Relaxed structures from a DFT study of SiFN(CH3)2 adsorbed on Ru/Si-terminated CsCl-type RuSi(110)

They can include metastable forms and reference structures, such as a clean host or a free molecule. Learned potentials proposed many of the starting structures, and made any amorphous part.

A slab (C2FH6NRu32Si33), relaxed in rev-vdW-DF2 with the first 32 atoms held:
75
Lattice="10.1525 0 0 -3.3842 9.5719 0 0 0 25" pbc="T T F"
Ru 0.846 1.196 6
Si 3.384 1.196 6
Ru 5.922 1.196 6
Si 8.46 1.196 6
Si 0 3.59 6
Ru 2.538 3.59 6
Si 5.076 3.59 6
Ru 7.614 3.59 6
Ru -0.846 5.982 6
Si 1.692 5.982 6
Ru 4.23 5.982 6
Si 6.768 5.982 6
Si -1.692 8.375 6
Ru 0.846 8.375 6
Si 3.384 8.375 6
Ru 5.922 8.375 6
Si 0 0 8.072
Ru 2.538 0 8.072
Si 5.076 0 8.072
Ru 7.614 0 8.072
Ru -0.846 2.393 8.072
Si 1.692 2.393 8.072
Ru 4.23 2.393 8.072
Si 6.768 2.393 8.072
Si -1.692 4.786 8.072
Ru 0.846 4.786 8.072
Si 3.384 4.786 8.072
Ru 5.922 4.786 8.072
Ru -2.538 7.179 8.072
Si 0 7.179 8.072
Ru 2.538 7.179 8.072
Si 5.076 7.179 8.072
Ru 0.864 1.182 10.116
Ru 5.92 1.224 10.078
Ru 2.558 3.577 10.117
Si 5.097 3.62 10.147
Ru 7.618 3.598 10.089
Ru -0.853 5.976 10.089
Ru 4.234 5.985 10.089
Si -1.714 8.345 10.147
Ru 0.82 8.368 10.078
Ru 5.921 8.371 10.089
Si 3.414 1.176 10.234
Si 8.459 1.195 10.178
Si -0.013 3.598 10.179
Si 1.693 5.984 10.178
Si 6.771 5.981 10.188
Si 3.363 8.39 10.193
Ru 9.28 2.4 12.124
Ru 0.831 4.809 12.124
Ru 5.915 4.773 12.123
Ru -2.529 7.19 12.123
Ru 2.548 7.174 12.129
Ru 4.238 9.565 12.129
Ru 2.561 0.017 12.212
Si 1.622 2.442 12.192
Ru 4.222 2.365 12.212
Si 5.085 7.173 12.248
Si 0.018 0.022 12.308
Si 6.724 2.342 12.251
Si 3.369 4.762 12.308
Si 8.453 4.791 12.267
Si 0.034 7.238 12.251
Si 1.802 9.495 12.715
Si 3.406 1.181 14.101
N 4.839 0.167 14.707
H 6.091 1.865 14.965
H 0.271 7.994 14.967
H 6.851 0.297 15.371
C 5.919 0.884 15.425
H 2.003 7.798 15.369
C 1.14 8.482 15.425
F 2.703 1.679 15.474
H 5.631 1.025 16.478
H 0.913 8.707 16.479

A slab (C2FH6NRu32Si33), relaxed in rev-vdW-DF2 with the first 32 atoms held:
75
Lattice="10.1525 0 0 -3.3842 9.5719 0 0 0 25" pbc="T T F"
Ru 0.846 1.196 6
Si 3.384 1.196 6
Ru 5.922 1.196 6
Si 8.46 1.196 6
Si 0 3.59 6
Ru 2.538 3.59 6
Si 5.076 3.59 6
Ru 7.614 3.59 6
Ru -0.846 5.982 6
Si 1.692 5.982 6
Ru 4.23 5.982 6
Si 6.768 5.982 6
Si -1.692 8.375 6
Ru 0.846 8.375 6
Si 3.384 8.375 6
Ru 5.922 8.375 6
Si 0 0 8.072
Ru 2.538 0 8.072
Si 5.076 0 8.072
Ru 7.614 0 8.072
Ru -0.846 2.393 8.072
Si 1.692 2.393 8.072
Ru 4.23 2.393 8.072
Si 6.768 2.393 8.072
Si -1.692 4.786 8.072
Ru 0.846 4.786 8.072
Si 3.384 4.786 8.072
Ru 5.922 4.786 8.072
Ru -2.538 7.179 8.072
Si 0 7.179 8.072
Ru 2.538 7.179 8.072
Si 5.076 7.179 8.072
Ru 0.842 1.199 10.084
Ru 5.922 1.192 10.083
Ru 2.522 3.601 10.107
Ru 7.61 3.598 10.084
Ru -0.802 5.959 10.149
Ru 4.196 6.007 10.124
Ru 0.882 8.35 10.137
Ru 5.915 8.373 10.085
Si 3.381 1.203 10.175
Si 8.457 1.198 10.165
Si -0.017 3.554 10.153
Si 5.087 3.584 10.181
Si 1.705 5.987 10.223
Si 6.769 5.983 10.177
Si -1.709 8.39 10.178
Si 3.392 8.384 10.2
Ru 2.523 0.046 12.122
Ru 7.631 0.026 12.121
Ru 4.246 2.371 12.119
Ru 9.285 2.401 12.113
Ru 5.927 4.8 12.122
Ru 7.592 7.183 12.117
Si 5.09 0.021 12.233
Si 3.423 4.729 12.189
Ru 0.906 4.75 12.231
Si 5.082 7.2 12.245
Si -0.087 7.269 12.194
Si 0.011 0.012 12.278
Si 1.694 2.398 12.307
Si 6.759 2.412 12.289
Si 8.455 4.791 12.263
Ru 2.532 7.181 12.276
Si 1.005 5.918 14.175
N 2.431 6.907 14.624
H 3.731 5.22 14.792
H 1.276 8.666 14.97
H 4.481 6.791 15.165
C 3.558 6.197 15.265
H 3.024 8.822 15.3
F -0.03 6.202 15.389
C 2.155 8.152 15.381
H 3.345 6.042 16.337
H 1.97 7.919 16.443

A slab (C2FH6NRu32Si33), relaxed in rev-vdW-DF2 with the first 32 atoms held:
75
Lattice="10.1525 0 0 -3.3842 9.5719 0 0 0 25" pbc="T T F"
Ru 0.846 1.196 6
Si 3.384 1.196 6
Ru 5.922 1.196 6
Si 8.46 1.196 6
Si 0 3.59 6
Ru 2.538 3.59 6
Si 5.076 3.59 6
Ru 7.614 3.59 6
Ru -0.846 5.982 6
Si 1.692 5.982 6
Ru 4.23 5.982 6
Si 6.768 5.982 6
Si -1.692 8.375 6
Ru 0.846 8.375 6
Si 3.384 8.375 6
Ru 5.922 8.375 6
Si 0 0 8.072
Ru 2.538 0 8.072
Si 5.076 0 8.072
Ru 7.614 0 8.072
Ru -0.846 2.393 8.072
Si 1.692 2.393 8.072
Ru 4.23 2.393 8.072
Si 6.768 2.393 8.072
Si -1.692 4.786 8.072
Ru 0.846 4.786 8.072
Si 3.384 4.786 8.072
Ru 5.922 4.786 8.072
Ru -2.538 7.179 8.072
Si 0 7.179 8.072
Ru 2.538 7.179 8.072
Si 5.076 7.179 8.072
Ru 0.801 1.22 10.15
Ru 5.956 1.172 10.123
Ru 2.542 3.581 10.084
Ru 7.63 3.578 10.107
Ru -0.842 5.98 10.084
Ru 4.231 5.986 10.083
Ru 0.853 8.377 10.085
Ru 5.887 8.401 10.137
Si 3.383 1.195 10.177
Si 8.447 1.192 10.222
Si 0.017 3.625 10.152
Si 5.066 3.595 10.181
Si 1.695 5.98 10.165
Si 6.771 5.976 10.175
Si -1.675 8.361 10.178
Si 3.375 8.366 10.199
Ru 4.225 2.379 12.122
Ru 0.867 4.777 12.113
Ru 5.906 4.807 12.119
Ru -2.523 7.133 12.122
Ru 2.522 7.151 12.121
Ru -0.823 9.566 12.117
Si 6.729 2.449 12.19
Ru 9.246 2.428 12.231
Si 5.063 7.157 12.23
Si -3.297 9.482 12.195
Si 1.686 9.551 12.245
Si 1.697 2.387 12.262
Si 3.392 4.766 12.289
Si 8.458 4.78 12.308
Si -0.011 7.167 12.278
Ru 4.235 9.57 12.274
Si 9.15 1.261 14.175
N 7.728 0.262 14.621
H 6.421 1.944 14.797
H 5.508 8.08 14.961
H 5.678 0.368 15.164
C 6.597 0.965 15.266
H 3.761 7.915 15.294
F 0.027 0.992 15.396
C 4.627 8.589 15.374
H 6.811 1.116 16.339
H 4.812 8.82 16.437

A slab (C2FH6NRu32Si33), relaxed in rev-vdW-DF2 with the first 32 atoms held:
75
Lattice="10.1525 0 0 -3.3842 9.5719 0 0 0 25" pbc="T T F"
Ru 0.846 1.196 6
Si 3.384 1.196 6
Ru 5.922 1.196 6
Si 8.46 1.196 6
Si 0 3.59 6
Ru 2.538 3.59 6
Si 5.076 3.59 6
Ru 7.614 3.59 6
Ru -0.846 5.982 6
Si 1.692 5.982 6
Ru 4.23 5.982 6
Si 6.768 5.982 6
Si -1.692 8.375 6
Ru 0.846 8.375 6
Si 3.384 8.375 6
Ru 5.922 8.375 6
Si 0 0 8.072
Ru 2.538 0 8.072
Si 5.076 0 8.072
Ru 7.614 0 8.072
Ru -0.846 2.393 8.072
Si 1.692 2.393 8.072
Ru 4.23 2.393 8.072
Si 6.768 2.393 8.072
Si -1.692 4.786 8.072
Ru 0.846 4.786 8.072
Si 3.384 4.786 8.072
Ru 5.922 4.786 8.072
Ru -2.538 7.179 8.072
Si 0 7.179 8.072
Ru 2.538 7.179 8.072
Si 5.076 7.179 8.072
Ru 0.849 1.198 10.092
Ru 5.902 1.207 10.11
Ru 2.558 3.571 10.115
Ru 7.602 3.602 10.11
Ru -0.849 5.983 10.089
Ru 4.247 5.976 10.109
Ru 0.843 8.379 10.09
Ru 5.927 8.373 10.087
Si 3.364 1.169 10.165
Si 8.475 1.188 10.177
Si 0.001 3.59 10.18
Si 5.078 3.59 10.223
Si 1.678 5.992 10.177
Si 6.784 6.007 10.16
Si -1.694 8.374 10.185
Si 3.384 8.374 10.176
Ru 2.535 0.001 12.127
Ru -0.832 2.394 12.126
Ru 0.83 4.786 12.12
Ru 2.529 7.201 12.122
Ru 7.608 7.168 12.126
Ru 4.237 9.55 12.115
Ru 4.251 2.409 12.229
Si 6.816 2.358 12.16
Si 3.326 4.836 12.167
Ru 5.907 4.77 12.209
Si 5.077 0.018 12.302
Si 1.708 2.405 12.307
Si 8.451 4.781 12.307
Si -0.002 7.178 12.275
Si 5.071 7.164 12.316
Si 6.763 9.569 12.275
Si 4.943 3.61 14.201
H 6.713 1.366 14.703
F 3.829 4.519 14.986
H 7.942 2.486 15.355
C 6.919 2.086 15.507
N 5.92 3.139 15.54
H 6.905 1.532 16.462
C 5.972 3.917 16.776
H 5.232 4.723 16.764
H 6.977 4.357 16.907
H 5.771 3.265 17.644

A slab (C2FH6NRu32Si33), relaxed in rev-vdW-DF2 with the first 32 atoms held:
75
Lattice="10.1525 0 0 -3.3842 9.5719 0 0 0 25" pbc="T T F"
Ru 0.846 1.196 6
Si 3.384 1.196 6
Ru 5.922 1.196 6
Si 8.46 1.196 6
Si 0 3.59 6
Ru 2.538 3.59 6
Si 5.076 3.59 6
Ru 7.614 3.59 6
Ru -0.846 5.982 6
Si 1.692 5.982 6
Ru 4.23 5.982 6
Si 6.768 5.982 6
Si -1.692 8.375 6
Ru 0.846 8.375 6
Si 3.384 8.375 6
Ru 5.922 8.375 6
Si 0 0 8.072
Ru 2.538 0 8.072
Si 5.076 0 8.072
Ru 7.614 0 8.072
Ru -0.846 2.393 8.072
Si 1.692 2.393 8.072
Ru 4.23 2.393 8.072
Si 6.768 2.393 8.072
Si -1.692 4.786 8.072
Ru 0.846 4.786 8.072
Si 3.384 4.786 8.072
Ru 5.922 4.786 8.072
Ru -2.538 7.179 8.072
Si 0 7.179 8.072
Ru 2.538 7.179 8.072
Si 5.076 7.179 8.072
Ru 0.862 1.189 10.11
Ru 5.918 1.2 10.087
Ru 2.54 3.587 10.089
Ru 7.615 3.592 10.092
Ru -0.87 5.995 10.115
Ru 4.235 5.981 10.09
Ru 0.835 8.389 10.109
Ru 5.939 8.359 10.11
Si 3.402 1.22 10.159
Si 8.447 1.207 10.177
Si 0 3.591 10.18
Si 5.076 3.588 10.185
Si 1.706 5.973 10.177
Si 6.749 5.954 10.165
Si -1.692 8.377 10.222
Si 3.383 8.374 10.176
Ru 7.592 -0.001 12.115
Ru -0.849 2.407 12.126
Ru 4.222 2.384 12.126
Ru 0.852 4.771 12.12
Ru 5.925 4.784 12.127
Ru 2.562 7.178 12.122
Si 10.103 0.034 12.16
Si 0.066 7.141 12.168
Ru -2.53 7.205 12.229
Ru -0.855 9.552 12.208
Si 1.69 2.383 12.306
Si 6.767 2.387 12.275
Si -1.686 4.805 12.307
Si 3.385 4.784 12.275
Si 5.093 7.186 12.303
Si 1.68 9.563 12.316
Si -1.628 8.259 14.2
H 5.818 9.183 14.708
F -0.403 7.51 14.988
H -0.299 1.149 15.34
C 9.818 0.054 15.503
N -2.394 9.034 15.536
H 5.922 9.439 16.464
H -0.664 8.929 16.751
C -1.67 9.358 16.764
H 1.795 0.882 16.88
H -2.212 8.962 17.64
